Relaxed structures from a DFT study of HBr adsorbed on fluorinated β-Ga2O3(010), with 2.9 terminal F and 8.7 bridging F per nm²

They can include metastable forms and reference structures, such as a clean host or a free molecule. Learned potentials proposed many of the starting structures, and made any amorphous part.

A slab (BrF32Ga48HO56), relaxed in r2SCAN+rVV10 with the first 48 atoms held:
138
Lattice="11.595 0 0 -2.9132 11.8541 0 0 0 27" pbc="T T F"
F 0.421 1.846 5.002
F 6.207 1.847 5.006
F 2.45 10.017 5.001
F 8.243 10.016 5
F 1.438 5.93 5.186
F 7.235 5.929 5.186
F 4.337 5.929 5.371
F 10.134 5.93 5.371
Ga 0.072 5.023 6.224
Ga 5.868 5.022 6.224
Ga 2.802 6.839 6.224
Ga 8.6 6.838 6.224
F 1.545 0.019 6.572
F 7.342 0.02 6.572
Ga 1.179 1.976 6.566
Ga 6.975 1.976 6.567
O 1.456 3.825 6.609
F 4.438 3.794 6.647
O 7.253 3.825 6.608
F 10.237 3.793 6.646
O 1.418 8.035 6.608
O 7.216 8.034 6.609
F -1.565 8.067 6.646
F 4.232 8.066 6.645
Ga 1.692 9.885 6.566
Ga 7.489 9.884 6.566
F 1.327 11.842 6.574
F 7.125 11.844 6.573
O 0.003 5.939 7.832
O 2.871 5.923 7.832
O 5.801 5.938 7.832
O 8.669 5.922 7.832
O 2.711 2.022 7.922
O 8.508 2.022 7.923
Ga 2.882 4.02 7.894
Ga 8.68 4.019 7.893
Ga -0.009 7.841 7.893
Ga 5.79 7.84 7.894
O 0.161 9.838 7.921
O 5.959 9.839 7.92
Ga 4.268 1.071 8.055
Ga 10.066 1.071 8.054
O 0.104 1.823 8.086
O 5.9 1.823 8.087
O 2.77 10.037 8.085
O 8.567 10.038 8.085
Ga -1.396 10.79 8.053
Ga 4.402 10.79 8.053
Ga -0.036 4.848 9.317
Ga 5.769 4.843 9.313
Ga 2.905 7.018 9.316
Ga 8.713 7.011 9.322
O 4.162 3.966 9.368
O 9.957 3.967 9.372
O -1.282 7.901 9.374
O 4.514 7.892 9.374
O 1.541 3.847 9.467
O 7.335 3.84 9.468
O 1.341 8.028 9.473
O 7.135 8.006 9.466
O 4.264 0.084 9.62
O 10.066 0.056 9.585
Ga 7.131 1.849 9.568
Ga 1.343 1.854 9.563
Ga 1.529 10.025 9.571
Ga 7.33 10 9.559
O -1.393 11.801 9.584
O 4.413 11.794 9.586
O 0.065 5.89 10.842
Ga 2.987 4.077 10.867
Ga 8.779 4.065 10.888
O 5.862 5.859 10.857
O 2.813 5.992 10.858
O 8.607 5.981 10.856
Ga -0.104 7.809 10.893
Ga 5.695 7.773 10.884
O 2.795 2.087 11.01
O 8.591 2.078 10.977
O 0.085 9.796 10.994
O 5.884 9.763 10.983
Ga 10.161 1.077 11.128
O 5.971 1.947 11.091
O 0.171 1.961 11.076
O 2.684 9.944 11.099
O 8.505 9.883 11.074
Ga -1.494 10.78 11.124
Ga 4.316 10.775 11.129
Ga 4.364 1.066 11.213
O 4.22 4.124 12.373
O 10.021 4.115 12.361
Ga 5.871 4.843 12.383
Ga 0.035 4.898 12.376
Ga 2.81 7.035 12.372
Ga 8.618 6.979 12.396
O -1.346 7.727 12.367
O 4.463 7.725 12.362
O 1.587 3.936 12.488
O 7.428 3.904 12.518
O 7.058 7.924 12.525
O 1.251 7.956 12.518
O 1.457 0.011 12.613
Ga 1.441 1.906 12.563
Ga 7.251 1.888 12.569
Ga 7.23 9.936 12.552
Ga 1.437 10.002 12.612
O 4.39 11.843 12.618
O 7.228 11.837 12.612
O 4.324 0.06 12.776
F -0.103 2.147 13.801
O 8.687 2.1 13.837
F 5.734 2.153 13.784
Ga 3.041 4.004 13.789
O -0.006 9.741 13.843
F 3.007 9.655 13.753
F 8.779 9.694 13.799
O 2.828 2.183 13.898
Ga 8.951 3.943 13.881
F 0.108 5.938 13.882
F 2.78 5.925 13.864
F 5.876 5.898 13.885
F 8.577 5.905 13.881
Ga -0.268 7.902 13.881
Ga 5.543 7.875 13.877
O 5.83 9.716 13.855
Ga 10.07 0.9 14.224
Ga -1.407 10.931 14.214
Ga 4.464 10.913 14.229
Ga 4.254 1.005 14.449
F 3.071 11.725 15.111
F 8.654 11.846 15.067
F -0.17 11.834 15.273
F 5.863 11.832 15.264
F 9.701 4.093 15.449
F 4.788 7.703 15.442
F 3.66 4.328 15.542
F -1.013 7.742 15.45
H 4.01 3.428 16.071
Br 4.593 1.919 16.689

A slab (BrF32Ga48HO56), relaxed in r2SCAN+rVV10 with the first 48 atoms held:
138
Lattice="11.595 0 0 -2.9132 11.8541 0 0 0 27" pbc="T T F"
F 0.421 1.846 5.002
F 6.207 1.847 5.006
F 2.45 10.017 5.001
F 8.243 10.016 5
F 1.438 5.93 5.186
F 7.235 5.929 5.186
F 4.337 5.929 5.371
F 10.134 5.93 5.371
Ga 0.072 5.023 6.224
Ga 5.868 5.022 6.224
Ga 2.802 6.839 6.224
Ga 8.6 6.838 6.224
F 1.545 0.019 6.572
F 7.342 0.02 6.572
Ga 1.179 1.976 6.566
Ga 6.975 1.976 6.567
O 1.456 3.825 6.609
F 4.438 3.794 6.647
O 7.253 3.825 6.608
F 10.237 3.793 6.646
O 1.418 8.035 6.608
O 7.216 8.034 6.609
F -1.565 8.067 6.646
F 4.232 8.066 6.645
Ga 1.692 9.885 6.566
Ga 7.489 9.884 6.566
F 1.327 11.842 6.574
F 7.125 11.844 6.573
O 0.003 5.939 7.832
O 2.871 5.923 7.832
O 5.801 5.938 7.832
O 8.669 5.922 7.832
O 2.711 2.022 7.922
O 8.508 2.022 7.923
Ga 2.882 4.02 7.894
Ga 8.68 4.019 7.893
Ga -0.009 7.841 7.893
Ga 5.79 7.84 7.894
O 0.161 9.838 7.921
O 5.959 9.839 7.92
Ga 4.268 1.071 8.055
Ga 10.066 1.071 8.054
O 0.104 1.823 8.086
O 5.9 1.823 8.087
O 2.77 10.037 8.085
O 8.567 10.038 8.085
Ga -1.396 10.79 8.053
Ga 4.402 10.79 8.053
Ga -0.042 4.846 9.317
Ga 5.762 4.844 9.319
Ga 2.911 7.018 9.317
Ga 8.713 7.011 9.321
O 4.156 3.965 9.376
O 9.952 3.958 9.371
O -1.283 7.902 9.371
O 4.519 7.893 9.376
Ga 1.348 1.865 9.548
O 7.324 3.827 9.479
O 1.54 3.855 9.461
O 1.345 8.029 9.473
O 7.134 8.006 9.464
O 4.258 0.077 9.605
O 10.064 0.051 9.576
Ga 7.132 1.835 9.576
Ga 1.538 10.019 9.57
Ga 7.326 9.997 9.555
O -1.393 11.811 9.576
O 4.41 11.779 9.613
O 0.057 5.894 10.837
O 8.603 5.964 10.843
Ga 2.976 4.092 10.887
Ga 8.773 4.05 10.889
O 5.852 5.853 10.868
O 2.822 6.007 10.864
Ga -0.104 7.809 10.889
Ga 5.7 7.773 10.89
O 0.153 1.987 11.049
O 2.785 2.09 10.994
O 8.585 2.062 10.991
O 0.087 9.797 10.985
O 5.891 9.775 10.995
Ga 10.161 1.072 11.11
O 5.988 1.893 11.124
O 8.519 9.882 11.056
O 2.686 9.963 11.103
Ga -1.486 10.79 11.112
Ga 4.352 1.072 11.171
Ga 4.322 10.783 11.194
O 4.215 4.079 12.373
O 10.006 4.128 12.363
Ga 5.851 4.824 12.391
Ga 0.031 4.904 12.376
Ga 2.816 7.048 12.38
Ga 8.626 6.96 12.381
O -1.347 7.728 12.361
O 4.46 7.766 12.365
Ga 1.404 1.948 12.517
O 7.398 3.87 12.546
O 1.598 3.974 12.47
O 7.071 7.905 12.483
O 1.251 7.967 12.517
Ga 7.263 9.927 12.534
O 1.46 0.035 12.589
Ga 7.259 1.847 12.607
Ga 1.432 9.993 12.599
O 7.253 11.841 12.594
O 4.288 0.063 12.733
O 4.399 11.792 12.757
O 8.691 2.095 13.849
F -0.112 2.207 13.778
F 8.792 9.693 13.783
O -0.011 9.751 13.833
F 2.965 9.774 13.764
F 5.724 1.976 13.875
O 2.697 2.223 13.885
Ga 8.934 3.943 13.885
Ga 3.078 4.05 13.862
F 0.093 5.948 13.881
F 5.89 5.91 13.875
F 8.569 5.904 13.878
F 2.773 5.97 13.876
Ga 5.572 7.843 13.868
Ga -0.272 7.907 13.879
O 5.936 9.668 13.873
Ga 10.134 0.938 14.188
Ga -1.406 10.937 14.185
Ga 4.045 1.087 14.278
Ga 4.608 10.82 14.366
F 0.078 0.033 15.036
F 2.777 0 15.244
F 6.101 11.831 15.279
F 3.943 4.108 15.38
F 9.692 4.098 15.448
F -1.017 7.767 15.449
F 4.748 7.754 15.406
F 4.742 1.302 16.079
H 5.401 0.564 16.3
Br 3.563 10.875 16.471

A slab (BrF32Ga48HO56), relaxed in r2SCAN+rVV10 with the first 48 atoms held:
138
Lattice="11.595 0 0 -2.9132 11.8541 0 0 0 27" pbc="T T F"
F 0.421 1.846 5.002
F 6.207 1.847 5.006
F 2.45 10.017 5.001
F 8.243 10.016 5
F 1.438 5.93 5.186
F 7.235 5.929 5.186
F 4.337 5.929 5.371
F 10.134 5.93 5.371
Ga 0.072 5.023 6.224
Ga 5.868 5.022 6.224
Ga 2.802 6.839 6.224
Ga 8.6 6.838 6.224
F 1.545 0.019 6.572
F 7.342 0.02 6.572
Ga 1.179 1.976 6.566
Ga 6.975 1.976 6.567
O 1.456 3.825 6.609
F 4.438 3.794 6.647
O 7.253 3.825 6.608
F 10.237 3.793 6.646
O 1.418 8.035 6.608
O 7.216 8.034 6.609
F -1.565 8.067 6.646
F 4.232 8.066 6.645
Ga 1.692 9.885 6.566
Ga 7.489 9.884 6.566
F 1.327 11.842 6.574
F 7.125 11.844 6.573
O 0.003 5.939 7.832
O 2.871 5.923 7.832
O 5.801 5.938 7.832
O 8.669 5.922 7.832
O 2.711 2.022 7.922
O 8.508 2.022 7.923
Ga 2.882 4.02 7.894
Ga 8.68 4.019 7.893
Ga -0.009 7.841 7.893
Ga 5.79 7.84 7.894
O 0.161 9.838 7.921
O 5.959 9.839 7.92
Ga 4.268 1.071 8.055
Ga 10.066 1.071 8.054
O 0.104 1.823 8.086
O 5.9 1.823 8.087
O 2.77 10.037 8.085
O 8.567 10.038 8.085
Ga -1.396 10.79 8.053
Ga 4.402 10.79 8.053
Ga 5.763 4.849 9.322
Ga -0.032 4.853 9.326
Ga 2.906 7.018 9.312
Ga 8.709 7.002 9.335
O 4.162 3.963 9.372
O 9.954 3.979 9.378
O -1.282 7.884 9.382
O 4.514 7.894 9.368
O 1.539 3.846 9.47
O 7.336 3.852 9.474
O 1.334 8.013 9.47
O 7.134 8.011 9.469
O 4.262 0.06 9.587
O 10.061 0.062 9.589
Ga 1.339 1.857 9.562
Ga 7.139 1.859 9.563
Ga 1.527 10 9.559
Ga 7.333 10.005 9.561
O -1.395 11.799 9.588
O 4.408 11.8 9.588
O 2.816 5.981 10.844
Ga 2.99 4.071 10.887
Ga 8.783 4.088 10.896
O 0.073 5.867 10.87
O 5.861 5.871 10.865
O 8.606 6.002 10.891
Ga -0.12 7.783 10.916
Ga 5.695 7.783 10.876
O 2.789 2.083 10.986
O 8.585 2.09 10.986
O 0.078 9.78 10.98
O 5.881 9.777 10.99
Ga 4.36 1.078 11.13
Ga 10.155 1.084 11.132
O 0.167 1.961 11.08
O 5.966 1.956 11.081
O 2.698 9.901 11.076
O 8.499 9.895 11.078
Ga -1.493 10.778 11.131
Ga 4.303 10.776 11.127
O 4.439 7.76 12.334
O 4.23 4.106 12.368
O 10.018 4.11 12.373
Ga 0.054 4.867 12.407
Ga 5.857 4.87 12.404
Ga 2.807 7.007 12.359
Ga 8.643 7.018 12.439
O -1.311 7.732 12.409
O 1.612 3.908 12.535
O 7.4 3.904 12.541
O 7.058 7.947 12.539
O 1.261 7.953 12.514
O 1.453 0.012 12.623
O 7.26 0.01 12.621
Ga 1.443 1.912 12.56
Ga 7.24 1.914 12.561
Ga 1.409 9.94 12.554
Ga 7.217 9.945 12.559
O 1.41 11.843 12.621
O 7.196 11.847 12.623
F -0.115 2.14 13.808
O 2.872 2.104 13.848
F 5.68 2.127 13.819
F 2.798 5.917 13.833
Ga 5.501 7.905 13.847
F 2.989 9.722 13.793
F 8.748 9.744 13.792
O -0.013 9.753 13.841
O 8.665 2.106 13.85
Ga 3.137 3.951 13.874
Ga 8.942 3.954 13.89
F 0.069 5.919 13.907
F 8.528 5.886 13.882
F 5.848 5.969 13.893
O 5.792 9.737 13.877
Ga -0.221 7.892 13.984
Ga 4.247 0.897 14.229
Ga 10.053 0.912 14.229
Ga -1.399 10.936 14.223
Ga 4.406 10.954 14.226
F 11.581 0.006 15.086
F 2.872 11.843 15.089
F 8.683 0 15.268
F -1.432 7.821 15.271
F 4.546 7.767 15.349
F -0.031 11.852 15.27
F 3.841 4.136 15.461
F 9.699 4.082 15.458
H 2.891 7.707 15.668
Br 1.5 7.762 16.117
